Relaxed point defects in Ga3AlO6 (P-1)

Each is one defect in a periodic cell, named by the atoms that it adds and removes. Nearby atoms may have rearranged, and its site needn't be the most stable one. Unless it was free, the lattice is the bulk crystal's, which may come from another functional.

O in place of one Al atom (Al9Ga30O61, charge -1), loosely relaxed in r2SCAN:
100
Lattice="4.5004 7.4543 5.6025 7.4972 -4.6652 5.5853 9.0047 -1.3901 -5.5928" pbc="T T T"
O 10.486 -1.107 -4.201
O 7.465 -1.016 -4.242
O 8.929 -2.515 -2.157
O 12.068 -2.516 -2.148
Ga 6.057 0.678 -1.656
Ga 12.037 0.727 -1.664
Ga 9.006 0.717 -1.65
O 4.525 -0.289 -1.405
O 10.51 -0.286 -1.387
O 7.533 -0.344 -1.312
O 13.513 -0.332 -1.341
Ga 10.499 -2.175 -1.073
Al 7.512 -2.183 -0.995
Al 13.508 -2.159 -1.016
Ga 12.033 3.824 -1.007
O 13.542 -4.006 -0.361
O 5.97 2.002 -0.34
O 9.013 2.04 -0.333
O 11.899 1.955 -0.282
O 12.042 -1.983 0.334
O 14.964 -2.036 0.349
O 6.104 -2.007 0.373
O 8.969 -2.05 0.356
O 10.411 4.01 0.386
O 13.303 4.045 0.432
Al 14.985 -3.86 1.005
Ga 12.024 -3.833 1.023
Al 4.502 2.187 1.012
Al 10.495 2.184 1.029
Ga 13.551 2.245 1.004
Ga 7.506 2.184 1.07
O 4.502 0.365 1.317
O 7.508 0.297 1.395
O 10.456 0.342 1.352
O 13.507 0.331 1.447
Ga 3.012 -0.705 1.645
Ga 15.028 -0.67 1.638
Ga 11.981 -0.638 1.643
Ga 5.975 -0.664 1.671
Ga 9.002 -0.728 1.67
Ga 10.521 5.338 1.681
Ga 13.455 5.367 1.651
O 10.438 -3.535 2.112
O 3.037 2.462 2.134
O 13.561 -3.489 2.166
O 16.427 -3.514 2.151
O 11.919 2.503 2.189
O 5.955 2.551 2.16
O 9.046 2.56 2.193
O 15.079 2.606 2.195
O 4.262 4.524 3.322
O 5.934 -1.158 3.43
O 11.917 -1.166 3.407
O 15.062 -1.144 3.428
O 7.417 5.112 3.351
O 9.056 -1.169 3.452
O 17.92 -1.155 3.459
O 10.529 4.956 3.481
O 6.152 5.573 3.822
Ga 7.524 -4.006 3.939
Ga 10.574 -3.879 3.891
Ga 15.021 2.077 3.919
Ga 9.01 2.042 3.955
Ga 11.986 2.084 3.954
Ga 18.003 2.074 3.961
Ga 5.974 2.167 3.975
O 7.478 1.076 4.178
O 13.505 1.085 4.241
O 10.507 1.025 4.278
O 16.504 1.05 4.309
Ga 7.489 -0.792 4.547
Ga 13.484 -0.817 4.503
Al 10.501 -0.794 4.602
Al 16.503 -0.801 4.594
Ga 9.022 5.309 4.697
O 10.54 -2.611 5.224
O 8.985 3.391 5.233
O 12.039 3.441 5.242
O 7.459 -2.674 5.252
O 14.961 3.396 5.257
O 6.064 3.28 5.39
O 11.971 -0.673 5.919
O 9.033 -0.619 5.943
O 15.03 -0.618 5.91
O 7.721 5.387 6.078
Ga 8.985 -2.496 6.644
Al 7.475 3.609 6.575
Al 13.479 3.584 6.574
Ga 10.506 3.562 6.664
O 13.43 1.744 6.901
Ga 14.978 0.817 7.046
O 7.523 1.737 6.964
O 10.525 1.677 6.963
O 16.531 1.733 6.979
Ga 11.993 0.613 7.286
Ga 9.001 0.708 7.285
O 8.969 3.851 7.775
O 12.083 3.914 7.777
O 10.52 2.451 9.794
O 13.609 2.525 9.962

O in place of one Al atom (Al9Ga30O61, charge -3), loosely relaxed in r2SCAN:
100
Lattice="4.5004 7.4543 5.6025 7.4972 -4.6652 5.5853 9.0047 -1.3901 -5.5928" pbc="T T T"
O 7.438 -0.986 -4.262
O 10.448 -1.095 -4.232
O 8.94 -2.482 -2.159
O 12.08 -2.413 -2.176
Ga 5.996 0.642 -1.69
Ga 8.983 0.733 -1.673
Ga 12.03 0.787 -1.68
O 4.47 -0.34 -1.486
O 7.512 -0.335 -1.357
O 10.499 -0.244 -1.403
Ga 10.513 -2.134 -1.088
Al 7.517 -2.17 -0.978
Al 13.512 -2.03 -1.038
Ga 11.95 3.902 -0.867
O 13.54 -3.946 -0.367
O 5.949 1.992 -0.416
O 9.01 2.049 -0.359
O 11.882 1.963 -0.235
O 6.088 -1.992 0.347
O 8.983 -2.028 0.342
O 14.956 -1.96 0.349
O 12.07 -1.941 0.309
O 10.395 4.018 0.435
O 13.298 4.038 0.468
Ga 12.012 -3.823 1.02
Al 14.974 -3.808 0.974
Al 4.475 2.142 0.951
Al 10.512 2.136 1.043
Ga 7.52 2.156 1.048
Ga 13.564 2.243 1.072
O 4.457 0.318 1.192
O 7.515 0.257 1.319
O 10.484 0.296 1.32
O 13.509 0.343 1.525
Ga 2.971 -0.709 1.588
Ga 5.95 -0.636 1.635
Ga 15.071 -0.594 1.63
Ga 9.007 -0.725 1.676
Ga 12.002 -0.656 1.658
Ga 10.483 5.38 1.721
Ga 13.425 5.4 1.653
O 13.552 -3.462 2.149
O 16.412 -3.491 2.132
O 10.47 -3.413 2.122
O 5.934 2.331 2.056
O 3.016 2.384 2.091
O 9.091 2.383 2.147
O 7.588 -3.46 2.167
O 11.929 2.483 2.217
O 15.098 2.617 2.284
O 3.887 4.453 3.28
O 5.435 4.508 3.326
O 7.819 4.47 3.287
O 5.918 -1.055 3.416
O 11.917 -1.092 3.434
O 15.072 -1.093 3.427
O 9.034 -1.081 3.471
O 17.914 -1.134 3.5
O 10.604 4.924 3.484
Ga 7.553 -3.971 3.947
Ga 10.461 -3.951 3.898
Ga 5.993 2.466 3.905
Ga 8.991 2.137 3.953
Ga 11.978 2.091 3.987
Ga 15.024 2.067 4.005
Ga 18.011 2.116 3.992
O 19.522 1.1 4.238
O 7.44 1.206 4.185
O 10.487 1.07 4.323
O 13.496 1.101 4.305
O 16.53 1.064 4.34
O 4.541 1.202 4.25
Ga 13.498 -0.809 4.521
Ga 7.462 -0.672 4.537
Al 10.496 -0.759 4.611
Al 16.48 -0.783 4.624
Ga 8.933 5.228 4.596
O 7.42 -2.585 5.241
O 10.537 -2.584 5.189
O 9.065 3.353 5.347
O 12.089 3.446 5.266
O 14.988 3.452 5.26
O 6.073 3.208 5.557
O 15.016 -0.627 5.935
O 11.975 -0.666 5.951
O 9.045 -0.576 5.964
O 7.688 5.356 6.066
Ga 8.964 -2.484 6.596
Al 7.507 3.617 6.64
Al 13.522 3.608 6.608
Ga 10.533 3.599 6.682
O 10.627 1.704 7.049
O 16.492 1.741 6.977
O 7.606 1.759 7.046
O 13.567 1.776 6.969
Ga 12.13 0.646 7.279
Ga 9.092 0.728 7.327
Ga 15.013 0.67 7.334
O 8.998 3.913 7.82
O 13.519 2.525 9.834

O in place of one Al atom (Al9Ga30O61, charge -5), loosely relaxed in r2SCAN:
100
Lattice="4.5004 7.4543 5.6025 7.4972 -4.6652 5.5853 9.0047 -1.3901 -5.5928" pbc="T T T"
O 10.335 -1.141 -4.276
O 7.279 -0.989 -4.218
O 12.092 -2.381 -2.218
O 9.02 -2.444 -2.115
Ga 6.059 0.659 -1.751
Ga 12.091 1.006 -1.754
Ga 9.031 0.777 -1.686
O 4.544 -0.338 -1.556
O 7.573 -0.291 -1.361
O 10.574 -0.151 -1.438
Ga 10.568 -2.052 -1.086
Al 13.504 -1.956 -1.063
Al 7.629 -2.117 -0.883
Ga 11.895 3.87 -0.85
O 5.916 1.977 -0.467
O 13.543 -3.918 -0.402
O 8.995 2.051 -0.353
O 11.857 1.961 -0.142
O 12.084 -1.914 0.288
O 14.963 -1.943 0.334
O 6.119 -1.953 0.434
O 9.032 -2.012 0.381
O 10.332 4.011 0.501
O 13.237 4.055 0.513
Al 4.417 2.075 0.859
Ga 11.997 -3.837 0.991
Al 14.939 -3.833 0.953
O 4.331 0.238 1.013
Ga 7.487 2.126 1.011
Al 10.505 2.14 1.078
Ga 13.554 2.253 1.055
O 7.561 0.216 1.224
O 10.502 0.287 1.323
Ga 2.867 -0.75 1.538
O 13.54 0.348 1.51
Ga 9.029 -0.711 1.711
Ga 12.027 -0.636 1.657
Ga 15.087 -0.612 1.659
Ga 5.911 -0.439 1.653
Ga 13.259 5.422 1.711
Ga 10.226 5.298 1.907
O 5.866 1.901 1.998
O 2.987 2.265 2
O 16.386 -3.494 2.109
O 10.477 -3.389 2.125
O 13.537 -3.392 2.11
O 9.048 2.25 2.138
O 7.606 -3.433 2.229
O 11.917 2.469 2.278
O 15.107 2.619 2.263
O 6.112 4.235 2.789
O 8.606 4.577 3.041
O 15.024 -1.092 3.444
O 5.912 -0.964 3.409
O 11.906 -1.045 3.439
O 3.697 4.307 3.351
O 17.783 -1.089 3.538
O 9.019 -1.016 3.506
O 10.874 4.931 3.577
Ga 5.971 2.544 3.792
Ga 10.5 -3.993 3.87
Ga 7.578 -4.022 3.978
Ga 15.021 2.108 4.006
Ga 18.006 2.094 4.016
Ga 9.005 2.178 3.953
Ga 11.979 2.129 4.058
O 4.518 1.28 4.248
O 7.43 1.279 4.188
O 13.504 1.125 4.306
O 16.499 1.074 4.328
O 19.524 1.086 4.27
O 10.486 1.097 4.371
Ga 13.466 -0.781 4.574
Al 10.494 -0.737 4.646
Ga 7.448 -0.609 4.553
Al 16.421 -0.767 4.679
Ga 9.138 5.266 4.697
O 10.497 -2.598 5.117
O 7.395 -2.599 5.224
O 14.989 3.492 5.246
O 12.125 3.464 5.347
O 9.102 3.35 5.38
O 6.053 3.283 5.49
O 14.987 -0.659 5.94
O 11.955 -0.71 5.974
O 9.04 -0.576 5.993
O 7.71 5.323 6.011
Ga 8.917 -2.514 6.562
Al 7.507 3.596 6.61
Ga 10.568 3.577 6.748
Al 13.527 3.573 6.652
O 16.38 1.777 6.904
O 7.611 1.744 7.004
O 13.49 1.776 7.015
O 10.682 1.664 7.132
Ga 14.883 0.594 7.449
Ga 9.125 0.729 7.381
Ga 12.155 0.447 7.548
O 8.994 3.882 7.838
O 13.559 2.469 9.815

O in place of one Al atom (Al9Ga30O61, charge -2, atomic moments summing to 0.9 μB), loosely relaxed in r2SCAN:
100
Lattice="4.5004 7.4543 5.6025 7.4972 -4.6652 5.5853 9.0047 -1.3901 -5.5928" pbc="T T T"
O 10.475 -1.112 -4.216
O 7.458 -0.996 -4.244
O 8.934 -2.49 -2.16
O 12.062 -2.494 -2.168
Ga 6.013 0.671 -1.663
Ga 8.989 0.73 -1.655
Ga 12.038 0.827 -1.697
O 4.482 -0.305 -1.436
O 10.515 -0.243 -1.405
O 7.512 -0.332 -1.319
O 13.482 -0.292 -1.347
Ga 10.503 -2.133 -1.086
Al 7.517 -2.174 -0.992
Al 13.491 -2.121 -1.022
Ga 12.014 3.856 -0.977
O 13.532 -3.975 -0.36
O 5.962 1.995 -0.347
O 8.997 2.041 -0.326
O 11.873 1.96 -0.241
O 8.969 -2.026 0.346
O 12.041 -1.954 0.323
O 14.948 -1.999 0.349
O 6.098 -1.998 0.36
O 10.385 4.022 0.411
O 13.271 4.035 0.46
Ga 12.01 -3.798 1.03
Al 14.977 -3.833 0.998
Al 4.489 2.184 0.987
Al 10.496 2.179 1.044
Ga 13.545 2.241 1.017
Ga 7.505 2.179 1.068
O 4.497 0.354 1.286
O 7.503 0.291 1.397
O 10.454 0.335 1.351
O 13.51 0.334 1.463
Ga 3.001 -0.706 1.615
Ga 15.042 -0.652 1.649
Ga 11.983 -0.628 1.648
Ga 13.443 5.383 1.644
Ga 5.968 -0.667 1.664
Ga 9.001 -0.728 1.681
Ga 10.518 5.357 1.694
O 10.449 -3.48 2.117
O 16.419 -3.501 2.147
O 3.015 2.417 2.09
O 7.56 -3.476 2.16
O 13.555 -3.464 2.166
O 5.944 2.526 2.156
O 9.054 2.504 2.192
O 11.915 2.494 2.216
O 15.084 2.621 2.204
O 7.741 4.781 3.215
O 4.103 4.446 3.337
O 5.919 -1.117 3.432
O 11.923 -1.124 3.417
O 15.053 -1.136 3.433
O 17.89 -1.153 3.482
O 9.05 -1.136 3.465
O 10.561 4.946 3.481
O 6.387 5.005 3.568
Ga 7.528 -3.989 3.935
Ga 10.465 -3.936 3.908
Ga 15.021 2.104 3.933
Ga 9.017 2.049 3.968
Ga 11.988 2.085 3.979
Ga 17.992 2.094 3.975
Ga 5.959 2.179 3.975
O 7.472 1.099 4.189
O 19.505 1.089 4.223
O 10.509 1.031 4.312
O 13.515 1.099 4.251
O 16.493 1.061 4.314
Ga 13.481 -0.809 4.518
Ga 7.481 -0.77 4.557
Al 10.509 -0.793 4.619
Al 16.488 -0.797 4.602
Ga 9.037 5.299 4.696
O 10.559 -2.601 5.208
O 7.421 -2.633 5.255
O 9.017 3.369 5.272
O 12.058 3.449 5.255
O 14.96 3.426 5.256
O 6.06 3.233 5.442
O 11.991 -0.655 5.949
O 15.023 -0.618 5.903
O 9.041 -0.605 5.954
O 7.725 5.372 6.057
Ga 8.965 -2.501 6.607
Al 7.485 3.602 6.593
Al 13.487 3.607 6.6
Ga 10.515 3.553 6.676
O 13.464 1.759 6.927
Ga 15.011 0.818 7.038
O 7.552 1.734 6.986
O 10.573 1.676 7.021
O 16.545 1.768 6.958
Ga 9.04 0.706 7.312
Ga 12.053 0.594 7.386
O 8.973 3.877 7.79
O 13.515 2.545 9.85

O in place of one Al atom (Al9Ga30O61, charge -4, atomic moments summing to 0.9 μB), loosely relaxed in r2SCAN:
100
Lattice="4.5004 7.4543 5.6025 7.4972 -4.6652 5.5853 9.0047 -1.3901 -5.5928" pbc="T T T"
O 10.394 -1.118 -4.268
O 7.369 -0.984 -4.254
O 12.082 -2.405 -2.192
O 8.978 -2.462 -2.146
Ga 6.021 0.647 -1.715
Ga 9.006 0.746 -1.686
Ga 12.077 0.925 -1.741
O 4.494 -0.336 -1.503
O 7.538 -0.319 -1.356
O 10.548 -0.192 -1.442
Ga 10.538 -2.083 -1.086
Al 7.57 -2.154 -0.95
Al 13.5 -1.983 -1.046
Ga 11.959 3.859 -0.898
O 13.536 -3.941 -0.376
O 5.93 1.983 -0.443
O 8.991 2.042 -0.366
O 11.86 1.96 -0.193
O 8.997 -2.014 0.349
O 12.077 -1.933 0.301
O 14.955 -1.947 0.342
O 6.101 -1.99 0.377
O 10.36 4.01 0.467
O 13.262 4.037 0.493
Al 4.441 2.117 0.903
Ga 11.998 -3.836 1.005
Al 14.954 -3.813 0.958
Ga 7.487 2.129 1.021
Al 10.51 2.128 1.049
O 4.404 0.28 1.127
Ga 13.555 2.243 1.073
O 7.503 0.227 1.284
O 10.492 0.277 1.299
O 13.524 0.338 1.51
Ga 2.917 -0.721 1.574
Ga 5.92 -0.603 1.641
Ga 9.007 -0.708 1.687
Ga 12.012 -0.65 1.658
Ga 15.078 -0.608 1.658
Ga 13.351 5.41 1.667
Ga 10.391 5.36 1.767
O 5.881 2.166 2.023
O 2.982 2.325 2.021
O 16.392 -3.492 2.116
O 10.47 -3.398 2.119
O 13.539 -3.438 2.132
O 9.067 2.259 2.118
O 7.587 -3.434 2.187
O 11.917 2.466 2.247
O 15.105 2.617 2.279
O 6.123 4.449 3.047
O 8.324 4.431 3.182
O 3.872 4.312 3.339
O 11.911 -1.052 3.442
O 15.049 -1.09 3.447
O 5.911 -1.011 3.423
O 17.858 -1.118 3.52
O 9.021 -1.04 3.484
O 10.721 4.943 3.51
Ga 10.474 -3.959 3.88
Ga 8.979 2.203 3.935
Ga 5.966 2.527 3.851
Ga 7.56 -3.983 3.953
Ga 11.972 2.095 4.024
Ga 15.027 2.089 4.01
Ga 18.015 2.095 4.01
O 4.525 1.243 4.244
O 7.426 1.265 4.187
O 10.464 1.1 4.35
O 13.504 1.114 4.291
O 19.532 1.084 4.253
O 16.517 1.068 4.355
Ga 7.456 -0.615 4.545
Ga 13.483 -0.788 4.564
Al 10.492 -0.731 4.631
Al 16.455 -0.782 4.659
Ga 9.051 5.266 4.691
O 10.519 -2.582 5.147
O 7.399 -2.585 5.226
O 12.1 3.459 5.291
O 14.988 3.473 5.255
O 9.087 3.339 5.399
O 6.057 3.257 5.528
O 11.976 -0.672 5.974
O 9.035 -0.567 5.973
O 14.999 -0.641 5.956
O 7.701 5.342 6.051
Ga 8.927 -2.495 6.561
Al 7.506 3.602 6.635
Al 13.517 3.597 6.621
Ga 10.552 3.553 6.715
O 7.605 1.748 7.035
O 16.42 1.746 6.984
O 13.512 1.791 6.965
O 10.673 1.663 7.118
Ga 14.918 0.633 7.405
Ga 9.111 0.73 7.352
Ga 12.166 0.526 7.482
O 9.002 3.897 7.839
O 13.532 2.512 9.814

Ga in place of one O atom (Al10Ga31O59, charge +1), loosely relaxed in r2SCAN:
100
Lattice="4.5004 7.4543 5.6025 7.4972 -4.6652 5.5853 9.0047 -1.3901 -5.5928" pbc="T T T"
O 7.508 -1.056 -4.29
O 12.083 -2.555 -2.16
Ga 6.048 0.6 -1.697
Ga 9.043 0.68 -1.644
O 4.488 -0.306 -1.365
O 7.553 -0.372 -1.338
Ga 12.064 0.535 -1.301
O 13.603 -0.455 -1.164
O 10.475 -0.392 -1.226
Ga 10.502 -2.266 -1.061
Al 13.53 -2.259 -0.993
Al 7.525 -2.198 -1.011
Ga 12.001 3.929 -0.883
O 13.542 -4.048 -0.366
O 6.032 1.972 -0.419
O 9.081 2.042 -0.355
O 11.978 2.056 -0.101
O 8.955 -2.078 0.346
O 6.026 -1.982 0.331
O 12.05 -2.041 0.347
O 13.576 4.102 0.338
O 14.992 -2.1 0.352
O 10.451 4.039 0.357
Al 4.638 2.135 0.758
Ga 12.002 -3.888 1.049
Al 15.004 -3.889 0.992
Ga 7.541 2.195 1.048
Al 10.515 2.207 1.082
Ga 13.494 2.218 1.143
O 4.471 0.406 1.347
O 7.513 0.314 1.363
O 13.5 0.305 1.444
O 1.557 0.372 1.42
O 10.502 0.362 1.38
Ga 5.98 -0.65 1.639
Ga 9.022 -0.718 1.608
Ga 15.015 -0.725 1.607
Ga 3.025 -0.715 1.657
Ga 11.979 -0.707 1.654
Ga 10.527 5.362 1.676
Ga 13.529 5.437 1.671
O 13.571 -3.556 2.144
O 10.432 -3.544 2.138
O 5.882 2.536 2.097
O 16.459 -3.544 2.153
O 15.08 2.542 2.172
O 9.061 2.573 2.179
O 11.935 2.626 2.249
Ga 2.982 3.426 2.634
O 5.93 -1.193 3.387
O 9.062 -1.189 3.377
O 11.943 -1.192 3.407
O 15.107 -1.156 3.4
O 18.043 -1.218 3.379
O 4.434 4.831 3.371
O 7.408 4.907 3.413
O 13.455 4.895 3.414
O 10.565 4.938 3.453
Ga 7.508 -4.002 3.911
Ga 10.466 -3.99 3.905
Ga 15.04 2.033 3.935
Ga 5.924 2.108 3.903
Ga 9.001 2.063 3.943
Ga 17.985 2.1 3.913
Ga 11.987 2.109 3.984
O 7.453 1.11 4.119
O 16.54 1 4.234
O 13.501 1.085 4.207
O 10.507 1.043 4.25
Ga 7.474 -0.783 4.457
Al 10.492 -0.787 4.515
Ga 13.532 -0.804 4.456
Ga 8.985 5.249 4.526
Al 16.516 -0.825 4.584
Al 6.009 5.243 4.606
O 7.46 -2.681 5.224
O 10.558 -2.629 5.224
O 6.004 3.444 5.223
O 8.942 3.406 5.242
O 14.971 3.361 5.253
O 12.036 3.452 5.259
O 8.947 -0.55 5.76
O 12.005 -0.665 5.86
O 15.043 -0.628 5.904
O 7.453 5.414 5.944
Ga 8.945 -2.427 6.509
Al 7.485 3.578 6.577
Ga 10.495 3.638 6.648
Al 13.486 3.581 6.599
O 7.483 1.737 6.888
O 10.499 1.75 6.919
O 13.489 1.74 6.913
O 16.502 1.682 6.983
Ga 8.992 0.734 7.145
Ga 11.997 0.726 7.14
Ga 14.977 0.698 7.223
O 8.919 3.938 7.733
O 12.059 3.929 7.76
O 13.486 2.405 9.844
O 10.485 2.473 9.773

Ga in place of one O atom (Al10Ga31O59, charge +3), loosely relaxed in r2SCAN:
100
Lattice="4.5004 7.4543 5.6025 7.4972 -4.6652 5.5853 9.0047 -1.3901 -5.5928" pbc="T T T"
O 7.473 -1.017 -4.322
O 12.072 -2.609 -2.181
Ga 6.031 0.655 -1.709
Ga 9.025 0.666 -1.668
O 10.542 -0.36 -1.459
O 7.523 -0.359 -1.381
O 13.495 -0.405 -1.391
O 4.485 -0.286 -1.404
Ga 10.445 -2.278 -1.178
Al 13.562 -2.244 -1.097
Al 7.491 -2.189 -1.044
Ga 12.007 4.096 -0.928
O 13.512 -3.995 -0.37
Ga 12.005 0.06 -0.405
O 6.043 1.977 -0.362
O 9.102 2.034 -0.379
O 11.96 1.956 -0.431
O 6.029 -1.986 0.284
O 8.984 -2.049 0.284
O 14.972 -2.045 0.298
O 12.034 -1.904 0.3
O 10.497 4.029 0.326
O 13.528 4.095 0.313
Al 4.647 2.121 0.858
Ga 11.991 -3.897 1.002
Al 14.975 -3.842 0.973
Al 10.498 2.212 0.998
Ga 7.551 2.163 1.065
Ga 13.534 2.237 1.083
O 10.634 0.257 1.232
O 13.369 0.226 1.279
O 4.496 0.368 1.335
O 1.53 0.33 1.383
O 7.564 0.278 1.366
Ga 9.057 -0.755 1.626
Ga 3.029 -0.71 1.646
Ga 6.01 -0.673 1.606
Ga 14.985 -0.716 1.6
Ga 13.482 5.453 1.628
Ga 10.517 5.373 1.657
Ga 11.981 -0.923 1.911
O 7.58 -3.469 2.105
O 13.526 -3.45 2.125
O 16.425 -3.52 2.137
O 10.463 -3.441 2.133
O 5.943 2.509 2.131
O 11.948 2.524 2.106
O 9.105 2.497 2.153
O 15.059 2.518 2.166
Ga 2.939 3.274 3.077
O 5.971 -1.195 3.363
O 18.062 -1.187 3.37
O 9.12 -1.14 3.433
O 15.082 -1.123 3.394
O 4.421 4.846 3.404
O 7.399 4.899 3.412
O 10.544 4.904 3.417
O 13.4 4.877 3.358
O 11.956 -1.259 3.621
Ga 7.537 -3.915 3.867
Ga 10.475 -3.941 3.924
Ga 15.037 2.018 3.935
Ga 5.943 2.085 3.922
Ga 9.024 2.063 3.939
Ga 11.993 2.121 3.913
Ga 17.961 2.169 3.886
O 10.534 1.037 4.242
O 16.556 1.015 4.23
O 7.482 1.099 4.182
O 13.487 1.063 4.159
Ga 7.504 -0.778 4.48
Ga 8.977 5.264 4.515
Ga 13.576 -0.793 4.584
Al 16.523 -0.813 4.56
Al 6.006 5.269 4.589
Al 10.495 -0.768 4.676
O 7.471 -2.631 5.221
O 5.971 3.438 5.23
O 8.938 3.406 5.23
O 12.047 3.449 5.209
O 14.982 3.38 5.236
O 10.535 -2.637 5.345
O 9.055 -0.591 5.947
O 15.072 -0.628 5.919
O 7.427 5.419 5.926
O 11.954 -0.677 6.023
Ga 8.922 -2.485 6.572
Al 7.485 3.6 6.564
Ga 10.503 3.637 6.61
Al 13.503 3.608 6.561
O 7.438 1.762 6.891
O 10.507 1.751 6.934
O 13.512 1.768 6.897
O 16.499 1.693 6.962
Ga 14.982 0.711 7.238
Ga 8.961 0.82 7.183
Ga 12.022 0.771 7.205
O 8.922 3.956 7.7
O 10.494 2.59 9.729
O 13.483 2.441 9.804

Ga in place of one O atom (Al10Ga31O59, charge +5), loosely relaxed in r2SCAN:
100
Lattice="4.5004 7.4543 5.6025 7.4972 -4.6652 5.5853 9.0047 -1.3901 -5.5928" pbc="T T T"
O 7.481 -1.029 -4.286
O 12.084 -2.559 -2.146
Ga 6.004 0.67 -1.673
Ga 8.985 0.664 -1.637
Ga 12.035 0.725 -1.576
O 7.483 -0.354 -1.286
O 10.515 -0.291 -1.322
O 4.426 -0.232 -1.349
O 13.461 -0.345 -1.158
Al 7.488 -2.211 -1.125
Ga 10.48 -2.201 -1.144
Ga 11.991 3.896 -1.056
Al 13.413 -2.181 -0.867
O 13.558 -3.965 -0.329
O 5.967 1.98 -0.316
O 9.05 2.035 -0.343
O 11.937 2.045 -0.261
O 8.936 -2.119 0.171
O 6.012 -2.055 0.272
O 12.004 -1.963 0.386
O 14.97 -1.979 0.411
O 13.59 4.023 0.356
O 10.419 4.061 0.359
Ga 7.509 2.106 0.841
Al 10.471 2.267 0.94
Al 14.984 -3.856 1.049
Al 4.524 2.22 0.999
Ga 11.971 -3.806 1.062
Ga 13.344 2.274 1.259
O 1.541 0.327 1.385
O 13.455 0.39 1.418
O 7.646 0.191 1.526
O 10.343 0.319 1.547
O 4.654 0.376 1.509
Ga 6.097 -0.843 1.586
Ga 10.487 5.415 1.649
Ga 13.492 5.443 1.619
Ga 9.057 -1.156 1.652
Ga 11.972 -0.659 1.723
Ga 3.054 -0.646 1.69
Ga 15.001 -0.589 1.665
O 7.585 -3.306 2.135
O 10.347 -3.291 2.117
O 15.057 2.526 2.091
O 13.534 -3.497 2.17
O 16.436 -3.532 2.185
O 3.144 2.521 2.231
O 6.142 2.524 2.228
O 8.958 2.526 2.217
O 11.776 2.573 2.23
Ga 9.196 0.897 3.135
Ga 5.845 1.077 3.312
O 15.078 -1.095 3.428
O 17.95 -1.116 3.422
O 7.344 4.889 3.407
O 13.426 4.871 3.351
O 10.487 4.953 3.423
O 11.953 -1.169 3.488
O 9.061 -1.026 3.525
O 5.979 -0.888 3.469
O 4.617 4.92 3.532
Ga 7.805 3.076 3.635
Ga 7.482 -3.86 3.9
Ga 10.49 -3.794 3.892
Ga 15.012 2.094 3.916
Ga 11.897 2.092 4.005
Ga 18.017 2.134 4.005
O 13.47 1.143 4.193
O 16.522 1.099 4.243
O 7.543 1.219 4.15
O 10.508 0.984 4.391
Ga 13.534 -0.748 4.516
Al 16.518 -0.733 4.556
Ga 9.016 5.377 4.604
Al 5.943 5.582 4.63
Ga 7.501 -0.788 4.796
Al 10.613 -0.803 4.765
O 8.71 3.519 5.218
O 7.435 -2.628 5.285
O 10.572 -2.595 5.312
O 11.986 3.435 5.25
O 14.969 3.398 5.252
O 15.04 -0.602 5.912
O 7.352 5.463 5.943
O 9.046 -0.598 6.015
O 12.034 -0.642 6.033
Al 13.482 3.562 6.508
Ga 10.573 3.574 6.656
Ga 9.029 -2.45 6.764
Al 7.641 3.682 6.773
O 7.483 1.843 6.891
O 10.53 1.735 7.03
O 13.45 1.799 6.978
O 16.458 1.771 7.038
Ga 14.946 0.782 7.141
Ga 12.012 0.692 7.332
Ga 8.968 0.806 7.258
O 9.06 4.049 7.803
O 10.532 2.511 9.787
O 13.506 2.618 9.801

Ga in place of one O atom (Al10Ga31O59, charge -1), loosely relaxed in r2SCAN:
100
Lattice="4.5004 7.4543 5.6025 7.4972 -4.6652 5.5853 9.0047 -1.3901 -5.5928" pbc="T T T"
O 7.445 -1.072 -4.261
O 10.465 -1.115 -4.137
O 12.08 -2.546 -2.159
Ga 6.087 0.581 -1.723
Ga 9.039 0.668 -1.64
Ga 12.073 0.605 -1.451
O 4.532 -0.317 -1.365
O 7.561 -0.404 -1.303
O 10.495 -0.374 -1.235
O 13.583 -0.423 -1.211
Ga 10.499 -2.253 -1.049
Al 7.524 -2.217 -0.984
Al 13.521 -2.231 -1
Ga 12.062 3.876 -0.961
O 6.088 1.947 -0.454
O 13.523 -4.04 -0.376
O 9.082 2.036 -0.357
O 11.981 2.026 -0.14
O 14.955 -2.088 0.339
O 12.039 -2.044 0.329
O 8.961 -2.102 0.365
O 6.034 -1.989 0.351
O 10.466 4.012 0.354
O 13.565 4.066 0.433
Al 4.679 2.152 0.699
Ga 11.972 -3.908 1.029
Al 14.942 -3.901 0.98
Ga 7.567 2.197 1.029
Al 10.528 2.2 1.063
Ga 13.507 2.214 1.129
O 4.46 0.424 1.339
O 7.517 0.305 1.361
O 13.529 0.305 1.411
O 10.491 0.36 1.359
Ga 9.022 -0.733 1.61
Ga 11.992 -0.68 1.602
Ga 15.048 -0.724 1.597
Ga 5.968 -0.632 1.641
Ga 2.991 -0.684 1.662
Ga 10.474 5.324 1.668
Ga 13.44 5.384 1.718
O 10.417 -3.599 2.123
O 13.507 -3.562 2.128
O 5.923 2.539 2.055
O 16.246 -3.551 2.205
O 7.574 -3.517 2.205
O 15.102 2.535 2.172
O 9.078 2.562 2.18
O 11.941 2.593 2.243
Ga 2.852 3.388 2.398
O 11.947 -1.185 3.338
O 5.927 -1.179 3.388
O 9.065 -1.21 3.365
O 17.989 -1.169 3.397
O 15.107 -1.126 3.396
O 7.44 4.936 3.43
O 10.573 4.921 3.457
O 13.439 4.867 3.463
O 4.655 5.16 3.581
Ga 10.537 -3.948 3.906
Ga 15.055 2.036 3.928
Ga 18.005 2.089 3.916
Ga 5.909 2.162 3.877
Ga 7.55 -4.042 3.958
Ga 8.994 2.044 3.95
Ga 11.99 2.099 3.997
O 7.421 1.125 4.084
O 10.514 1.037 4.218
O 13.516 1.098 4.163
O 19.496 1.097 4.243
O 16.548 1.016 4.254
Ga 13.526 -0.793 4.426
Ga 7.485 -0.787 4.47
Al 10.503 -0.802 4.514
Ga 8.999 5.242 4.526
Al 16.531 -0.817 4.58
Al 6.062 5.32 4.664
O 10.65 -2.606 5.167
O 8.944 3.404 5.24
O 6.041 3.456 5.237
O 7.441 -2.681 5.261
O 12.038 3.448 5.268
O 14.964 3.351 5.252
O 8.936 -0.448 5.678
O 12.09 -0.68 5.755
O 15.068 -0.624 5.901
O 7.488 5.422 5.968
Al 13.454 3.514 6.621
Al 7.5 3.571 6.576
Ga 8.86 -2.476 6.67
Ga 10.514 3.642 6.684
O 7.509 1.74 6.893
O 13.386 1.669 6.909
O 10.524 1.803 6.913
O 16.463 1.66 6.978
Ga 9.053 0.745 7.132
Ga 14.905 0.702 7.226
Ga 11.871 0.531 7.296
O 8.923 3.95 7.745
O 13.586 2.502 9.972
